Relaxed structures: Fm-3m PbSe(100) on P4/nmm CaHI(001)

4 cells of PbSe(100) on 5 of CaHI(001), with [01-1] along [120]; the film is strained by +3.2% and +3.2% in the plane and −0.8% along its normal. The learned potential PET-MAD placed the film on the substrate, for up to three pairs of terminations. DFT then relaxed up to 6 Å on each side of the interface, with the rest of the substrate held and the rest of the film rigid, and the same atoms of each slab alone.

The interface (30 Ca, 30 H, 30 I, 32 Pb and 32 Se atoms), relaxed in r2SCAN+rVV10:
154
Lattice="4.0116 8.0232 0 -8.0232 4.0116 0 0 0 61.44" pbc="T T F"
I -6.014 4.011 6.702
I -2.003 4.011 6.702
I -6.014 8.022 6.702
I -2.003 8.022 6.702
I 2.009 8.022 6.702
Ca -4.01 2.004 8.294
Ca 0.002 2.004 8.294
Ca -4.01 6.016 8.294
Ca 0.002 6.016 8.294
Ca -4.01 10.027 8.294
H -2.008 2.005 9.507
H -8.021 4.011 9.507
H -4.01 4.011 9.507
H 0.002 4.011 9.507
H -6.019 6.017 9.507
H -2.008 6.017 9.507
H 2.004 6.017 9.507
H -4.01 8.023 9.507
H 0.002 8.023 9.507
H -2.008 10.028 9.507
Ca -6.017 4.012 10.719
Ca -2.006 4.012 10.719
Ca 2.006 4.012 10.719
Ca -2.006 8.023 10.719
Ca 2.006 8.023 10.719
I -4.012 2.006 12.291
I 0 2.006 12.291
I -4.012 6.017 12.291
I 0 6.017 12.291
I -4.012 10.029 12.291
I -6.017 4.012 15.476
I -2.006 4.012 15.476
I 2.006 4.012 15.476
I -2.006 8.023 15.476
I 2.006 8.023 15.476
Ca -4.012 2.006 17.047
Ca 0 2.006 17.047
Ca -4.012 6.017 17.047
Ca 0 6.017 17.047
Ca -4.012 10.029 17.047
H 0 0 18.262
H -2.006 2.006 18.262
H -4.012 4.012 18.262
H 0 4.012 18.262
H -6.017 6.017 18.262
H -2.006 6.017 18.262
H 2.006 6.017 18.262
H -4.012 8.023 18.262
H 0 8.023 18.262
H -2.006 10.029 18.262
Ca -6.017 4.012 19.477
Ca -2.006 4.012 19.477
Ca 2.006 4.012 19.477
Ca -2.006 8.023 19.477
Ca 2.006 8.023 19.477
I -4.012 2.006 21.049
I 0 2.006 21.049
I -4.012 6.017 21.049
I 0 6.017 21.049
I -4.012 10.029 21.049
I -6.017 4.012 24.233
I -2.006 4.012 24.233
I 2.006 4.012 24.233
I -2.006 8.023 24.233
I 2.006 8.023 24.233
Ca -0.004 2.005 25.811
Ca -4.013 6.019 25.806
Ca -0.003 6.017 25.801
Ca -4.012 10.026 25.807
Ca -0.001 10.028 25.805
H -2.013 2.005 27.003
H -4.014 4.016 27.007
H -0.004 4.016 27.014
H -6.022 6.018 27.004
H -2.006 6.018 27.017
H 1.999 6.015 27.014
H -4.013 8.023 27.004
H -0.002 8.018 27.016
H -2.001 10.027 27.006
H -4.014 12.027 27.002
Ca -6.021 4.011 28.213
Ca -2.014 4.009 28.224
Ca -6.018 8.018 28.221
Ca -2.011 8.026 28.228
Ca 2.007 8.023 28.222
I -4.005 2.023 29.799
I -0.02 1.986 29.779
I -4.034 6.03 29.799
I 0.001 6.014 29.811
I -3.993 10.018 29.794
Pb -2.382 1.829 33.433
Se 0.976 2.747 33.423
Pb -6.106 3.972 33.42
Se -3.263 4.637 33.41
Se 2.706 6.678 33.418
Pb -4.361 7.902 33.441
Se -1.074 8.716 33.405
Pb -0.122 5.928 33.488
Se -2.148 1.739 36.296
Pb 0.777 2.789 36.313
Se -6.228 3.724 36.273
Pb -3.179 4.809 36.308
Pb 2.833 6.826 36.307
Se -4.149 7.756 36.3
Pb -1.236 8.802 36.301
Se -0.213 5.728 36.357
Pb -2.186 1.747 39.462
Se 0.822 2.749 39.462
Pb -6.198 3.752 39.462
Se -3.189 4.755 39.462
Pb -0.18 5.758 39.462
Se 2.828 6.761 39.462
Pb -4.192 7.764 39.462
Se -1.183 8.767 39.462
Se -2.186 1.747 42.511
Pb 0.822 2.749 42.511
Se -6.198 3.752 42.511
Pb -3.189 4.755 42.511
Se -0.18 5.758 42.511
Pb 2.828 6.761 42.511
Se -4.192 7.764 42.511
Pb -1.183 8.767 42.511
Pb -2.186 1.747 45.559
Se 0.822 2.749 45.559
Pb -6.198 3.752 45.559
Se -3.189 4.755 45.559
Pb -0.18 5.758 45.559
Se 2.828 6.761 45.559
Pb -4.192 7.764 45.559
Se -1.183 8.767 45.559
Se -2.186 1.747 48.608
Pb 0.822 2.749 48.608
Se -6.198 3.752 48.608
Pb -3.189 4.755 48.608
Se -0.18 5.758 48.608
Pb 2.828 6.761 48.608
Se -4.192 7.764 48.608
Pb -1.183 8.767 48.608
Pb -2.185 1.73 51.81
Se 0.849 2.664 51.802
Pb -6.196 3.736 51.81
Se -3.163 4.67 51.802
Pb -0.179 5.742 51.81
Se 2.855 6.676 51.802
Pb -4.191 7.748 51.81
Se -1.157 8.682 51.802
Se -2.132 1.611 54.686
Pb 0.763 2.889 54.657
Se -6.144 3.617 54.686
Pb -3.248 4.895 54.657
Se -0.126 5.623 54.686
Pb 2.769 6.901 54.657
Se -4.138 7.629 54.686
Pb -1.242 8.907 54.657

The strained slab of Fm-3m PbSe(100) alone (32 Pb and 32 Se atoms), relaxed in r2SCAN+rVV10:
64
Lattice="4.0116 8.0232 0 -8.0232 4.0116 0 0 0 34.56" pbc="T T F"
Pb -2.383 1.845 6.648
Se 0.969 2.702 6.633
Se -3.322 4.616 6.632
Pb -0.127 5.939 6.648
Se 2.697 6.622 6.629
Pb -4.39 7.864 6.648
Se -1.035 8.719 6.63
Pb -6.148 3.932 6.65
Se -2.151 1.722 9.509
Pb 0.774 2.772 9.509
Se -6.247 3.696 9.511
Pb -3.209 4.787 9.507
Se -0.229 5.7 9.505
Pb 2.809 6.793 9.504
Se -4.158 7.739 9.509
Pb -1.232 8.791 9.507
Pb -2.218 1.779 12.708
Se 0.791 2.782 12.708
Pb -6.23 3.785 12.708
Se -3.221 4.788 12.708
Pb -0.212 5.791 12.708
Se 2.796 6.794 12.708
Pb -4.224 7.797 12.708
Se -1.215 8.799 12.708
Se -2.218 1.779 15.756
Pb 0.791 2.782 15.756
Se -6.23 3.785 15.756
Pb -3.221 4.788 15.756
Se -0.212 5.791 15.756
Pb 2.796 6.794 15.756
Se -4.224 7.797 15.756
Pb -1.215 8.799 15.756
Pb -2.218 1.779 18.805
Se 0.791 2.782 18.805
Pb -6.23 3.785 18.805
Se -3.221 4.788 18.805
Pb -0.212 5.791 18.805
Se 2.796 6.794 18.805
Pb -4.224 7.797 18.805
Se -1.215 8.799 18.805
Se -2.218 1.779 21.853
Pb 0.791 2.782 21.853
Se -6.23 3.785 21.853
Pb -3.221 4.788 21.853
Se -0.212 5.791 21.853
Pb 2.796 6.794 21.853
Se -4.224 7.797 21.853
Pb -1.215 8.799 21.853
Se 0.817 2.697 25.048
Se -3.194 4.703 25.048
Se 2.823 6.708 25.048
Se -1.189 8.714 25.048
Pb -2.216 1.763 25.056
Pb -6.228 3.769 25.056
Pb -0.211 5.774 25.056
Pb -4.222 7.78 25.056
Se -2.164 1.644 27.931
Pb 0.732 2.922 27.902
Se -6.175 3.65 27.931
Pb -3.28 4.928 27.902
Se -0.158 5.655 27.931
Pb 2.737 6.934 27.902
Se -4.17 7.661 27.931
Pb -1.274 8.939 27.902
